Relaxed surfaces of Bi2Rh2O7 (Fd-3m)

Miller indices refer to the conventional cell with roughly a = 10.2 Å. A slab's termination, or an adsorbate's site, needn't be the most stable one. Unless it was free, the lattice is the bulk crystal's, which may come from another functional.

A (111) slab (8 Bi, 28 O and 8 Rh atoms), relaxed in RPBE with the first 18 atoms held:
44
Lattice="7.3955 0 0 -3.6978 6.4047 0 0 0 25.0272" pbc="T T F"
O 4.027 0.19 10.786
O 7.067 0.19 10.786
O 5.547 2.823 10.786
Rh 0 2.135 11.272
Rh 3.698 2.135 11.272
Bi -1.849 5.337 11.272
Rh 1.849 5.337 11.272
O 1.849 1.447 11.759
O 0.329 4.08 11.759
O 3.369 4.08 11.759
O -0.329 1.945 13.268
O 4.027 1.945 13.268
O 1.849 5.717 13.268
O -1.849 5.337 13.537
Bi 1.849 1.067 14.292
Rh 5.547 1.067 14.292
Bi 0 4.27 14.292
Bi 3.698 4.27 14.292
O 1.849 1.468 7.334
O 0.347 4.07 7.334
O 3.351 4.07 7.334
O 5.547 1.067 7.411
Bi 3.743 0.026 8.263
Bi 7.35 0.026 8.263
Rh 1.849 3.202 8.256
Bi 5.547 3.15 8.263
O -1.849 5.337 9.054
O 0.298 2.307 9.305
O 3.4 2.307 9.305
O 1.849 4.993 9.305
O 4 0.175 15.245
O 7.093 0.175 15.245
O 5.547 2.853 15.245
O 1.849 3.202 15.312
O 1.849 0.737 16.825
O -0.286 4.435 16.825
O 3.984 4.435 16.825
Rh 3.772 0.043 17.166
Rh 7.321 0.043 17.166
Rh 5.547 3.116 17.166
Bi 1.849 3.202 17.461
O -0.381 1.915 17.674
O 4.079 1.915 17.674
O 1.849 5.777 17.674

A (111) slab (8 Bi, 28 O and 8 Rh atoms), relaxed in RPBE with the first 22 atoms held:
44
Lattice="7.3955 0 0 -3.6978 6.4047 0 0 0 25.0272" pbc="T T F"
O 1.849 1.468 6.084
O 0.347 4.07 6.084
O 3.351 4.07 6.084
O 5.547 1.067 6.161
Bi 3.743 0.026 7.013
Bi 7.35 0.026 7.013
Rh 1.849 3.202 7.006
Bi 5.547 3.15 7.013
O -1.849 5.337 7.804
O 0.298 2.307 8.055
O 3.4 2.307 8.055
O 1.849 4.993 8.055
O 4.027 0.19 9.536
O 7.067 0.19 9.536
O 5.547 2.823 9.536
Rh 0 2.135 10.022
Rh 3.698 2.135 10.022
Bi -1.849 5.337 10.022
Rh 1.849 5.337 10.022
O 1.849 1.447 10.509
O 0.329 4.08 10.509
O 3.369 4.08 10.509
O -0.316 1.952 12.029
O 4.014 1.952 12.029
O 1.849 5.702 12.029
O -1.849 5.337 12.411
Rh 5.547 1.067 13.039
Bi 1.849 1.097 13.052
Bi 0.026 4.255 13.052
Bi 3.672 4.255 13.052
O 4.006 0.178 13.997
O 7.087 0.178 13.997
O 5.547 2.846 13.997
O 1.849 3.202 14.107
O 1.849 0.74 15.582
O -0.284 4.434 15.582
O 3.981 4.434 15.582
Rh 3.773 0.044 15.916
Rh 7.32 0.044 15.916
Rh 5.547 3.115 15.916
Bi 1.849 3.202 16.247
O -0.381 1.915 16.43
O 4.079 1.915 16.43
O 1.849 5.777 16.43

A (111) slab (8 Bi, 28 O and 8 Rh atoms), relaxed in RPBE with the first 22 atoms held:
44
Lattice="7.3955 0 0 -3.6978 6.4047 0 0 0 25.0272" pbc="T T F"
O -0.381 1.915 6.103
O 4.079 1.915 6.103
O 1.849 5.777 6.103
Bi 1.849 3.202 6.317
Rh 3.772 0.043 6.611
Rh 7.321 0.043 6.611
Rh 5.547 3.116 6.611
O 1.849 0.737 6.952
O -0.286 4.435 6.952
O 3.984 4.435 6.952
O 4 0.175 8.532
O 7.093 0.175 8.532
O 5.547 2.853 8.532
O 1.849 3.202 8.465
Bi 1.849 1.067 9.486
Rh 5.547 1.067 9.486
Bi 0 4.27 9.486
Bi 3.698 4.27 9.486
O -1.849 5.337 10.24
O -0.329 1.945 10.509
O 4.027 1.945 10.509
O 1.849 5.717 10.509
O 1.849 1.454 12.02
O 0.335 4.076 12.02
O 3.363 4.076 12.02
Rh 0.001 2.135 12.518
Rh 3.697 2.135 12.518
Rh 1.849 5.336 12.518
Bi -1.849 5.337 12.577
O 4.028 0.191 13.038
O 7.065 0.191 13.038
O 5.547 2.821 13.038
O 0.304 2.31 14.487
O 3.394 2.31 14.487
O 1.849 4.987 14.487
O -1.849 5.337 14.767
Bi 3.747 0.028 15.548
Bi 7.346 0.028 15.548
Bi 5.547 3.146 15.548
Rh 1.849 3.202 15.533
O 5.547 1.067 16.405
O 1.849 1.467 16.46
O 0.346 4.07 16.46
O 3.352 4.07 16.46

A (111) slab with OH added as an adsorbate (8 Bi, 1 H, 29 O and 8 Rh atoms), relaxed in RPBE with the first 22 atoms held:
46
Lattice="7.3955 0 0 -3.6978 6.4047 0 0 0 25.0272" pbc="T T F"
O 1.849 1.468 6.084
O 0.347 4.07 6.084
O 3.351 4.07 6.084
O 5.547 1.067 6.161
Bi 3.743 0.026 7.013
Bi 7.35 0.026 7.013
Rh 1.849 3.202 7.006
Bi 5.547 3.15 7.013
O -1.849 5.337 7.804
O 0.298 2.307 8.055
O 3.4 2.307 8.055
O 1.849 4.993 8.055
O 4.027 0.19 9.536
O 7.067 0.19 9.536
O 5.547 2.823 9.536
Rh 0 2.135 10.022
Rh 3.698 2.135 10.022
Bi -1.849 5.337 10.022
Rh 1.849 5.337 10.022
O 1.849 1.447 10.509
O 0.329 4.08 10.509
O 3.369 4.08 10.509
O -0.317 1.954 12.017
O 4.018 1.951 12.025
O 1.848 5.705 12.017
O -1.829 5.329 12.416
Rh 5.557 1.063 13.018
Bi 0.059 4.241 12.973
Bi 1.833 1.072 13.142
Bi 3.69 4.284 13.144
O 4.034 0.172 13.989
O 7.081 0.185 14.023
O 5.569 2.829 13.988
O 1.851 3.204 14.137
O 1.904 0.681 15.524
O 4.068 4.425 15.521
O -0.249 4.418 15.62
Rh 3.832 0.035 15.902
Rh 5.585 3.079 15.9
Rh -3.648 6.38 16.007
Bi 1.706 3.277 16.29
O 4.154 1.877 16.396
O -0.322 1.917 16.454
O 1.882 5.732 16.456
O -3.069 6.05 17.869
H 7.332 0.024 18.442

A (111) slab with O2H added as an adsorbate (8 Bi, 1 H, 30 O and 8 Rh atoms), relaxed in RPBE with the first 22 atoms held:
47
Lattice="7.3955 0 0 -3.6978 6.4047 0 0 0 25.0272" pbc="T T F"
O 1.849 1.468 6.084
O 0.347 4.07 6.084
O 3.351 4.07 6.084
O 5.547 1.067 6.161
Bi 3.743 0.026 7.013
Bi 7.35 0.026 7.013
Rh 1.849 3.202 7.006
Bi 5.547 3.15 7.013
O -1.849 5.337 7.804
O 0.298 2.307 8.055
O 3.4 2.307 8.055
O 1.849 4.993 8.055
O 4.027 0.19 9.536
O 7.067 0.19 9.536
O 5.547 2.823 9.536
Rh 0 2.135 10.022
Rh 3.698 2.135 10.022
Bi -1.849 5.337 10.022
Rh 1.849 5.337 10.022
O 1.849 1.447 10.509
O 0.329 4.08 10.509
O 3.369 4.08 10.509
O 4.022 1.949 12.03
O -0.316 1.951 12.019
O 1.849 5.705 12.021
O -1.826 5.332 12.415
Rh 5.561 1.063 13.029
Bi 0.062 4.244 12.973
Bi 1.853 1.082 13.115
Bi 3.692 4.287 13.145
O 4.047 0.163 14.005
O 7.093 0.185 14.031
O 5.566 2.835 13.99
O 1.842 3.208 14.14
O 1.911 0.704 15.524
O 4.063 4.426 15.517
O -0.253 4.421 15.638
Rh 3.829 0.041 15.924
Rh 5.576 3.09 15.902
Rh -3.647 6.38 16.003
Bi 1.678 3.208 16.288
O -0.322 1.913 16.432
O 4.146 1.886 16.411
O 1.881 5.744 16.522
O -3.099 6.073 17.858
H 2.455 6.24 18.241
O 3.269 6.317 18.812

A (111) slab with O2H added as an adsorbate (8 Bi, 1 H, 30 O and 8 Rh atoms), relaxed in RPBE with the first 22 atoms held:
47
Lattice="7.3955 0 0 -3.6978 6.4047 0 0 0 25.0272" pbc="T T F"
O -0.381 1.915 6.103
O 4.079 1.915 6.103
O 1.849 5.777 6.103
Bi 1.849 3.202 6.317
Rh 3.772 0.043 6.611
Rh 7.321 0.043 6.611
Rh 5.547 3.116 6.611
O 1.849 0.737 6.952
O -0.286 4.435 6.952
O 3.984 4.435 6.952
O 4 0.175 8.532
O 7.093 0.175 8.532
O 5.547 2.853 8.532
O 1.849 3.202 8.465
Bi 1.849 1.067 9.486
Rh 5.547 1.067 9.486
Bi 0 4.27 9.486
Bi 3.698 4.27 9.486
O -1.849 5.337 10.24
O -0.329 1.945 10.509
O 4.027 1.945 10.509
O 1.849 5.717 10.509
O 1.845 1.453 12.012
O 0.328 4.073 12.019
O 3.355 4.072 12.018
Rh -0.013 2.127 12.486
Rh 3.685 2.138 12.504
Rh 1.852 5.319 12.544
Bi -1.845 5.257 12.584
O 7.062 0.188 13.045
O 5.545 2.826 12.995
O 4.035 0.198 13.056
O 0.266 2.316 14.479
O 3.364 2.341 14.478
O 1.881 4.927 14.513
O -1.78 5.378 14.767
Bi -0.001 0.123 15.514
Bi 3.713 0.266 15.477
Rh 1.806 3.159 15.5
Bi -1.556 3.224 15.666
O 5.63 1.147 16.389
O 1.819 1.378 16.406
O 0.327 3.977 16.572
O 3.289 3.946 16.663
O 3.053 3.781 18.079
H 1.259 4.396 18.055
O 2.083 4.753 18.502

A (111) slab (8 Bi, 28 O and 8 Rh atoms), relaxed in RPBE with the first 22 atoms held:
44
Lattice="7.3955 0 0 -3.6978 6.4047 0 0 0 25.0272" pbc="T T F"
O 1.849 1.468 6.084
O 0.347 4.07 6.084
O 3.351 4.07 6.084
O 5.547 1.067 6.161
Bi 3.743 0.026 7.013
Bi 7.35 0.026 7.013
Rh 1.849 3.202 7.006
Bi 5.547 3.15 7.013
O -1.849 5.337 7.804
O 0.298 2.307 8.055
O 3.4 2.307 8.055
O 1.849 4.993 8.055
O 4.027 0.19 9.536
O 7.067 0.19 9.536
O 5.547 2.823 9.536
Rh 0 2.135 10.022
Rh 3.698 2.135 10.022
Bi -1.849 5.337 10.022
Rh 1.849 5.337 10.022
O 1.849 1.447 10.509
O 0.329 4.08 10.509
O 3.369 4.08 10.509
O 4.019 1.946 12.037
O -0.318 1.962 12.025
O 1.839 5.702 12.027
O -1.841 5.333 12.415
Rh 5.55 1.067 13.045
Bi 0.057 4.24 12.956
Bi 1.881 1.087 13.085
Bi 3.698 4.246 13.106
O 4.02 0.175 14.011
O 7.099 0.174 13.995
O 5.559 2.841 14.007
O 1.837 3.207 14.118
O 4.005 4.438 15.549
O 1.858 0.73 15.571
O -0.274 4.43 15.676
Rh 7.348 0.026 15.91
Rh 3.795 0.055 15.936
Rh 5.546 3.108 15.929
Bi 1.708 3.241 16.255
O -0.37 1.904 16.444
O 4.1 1.909 16.428
O 1.869 5.776 16.442
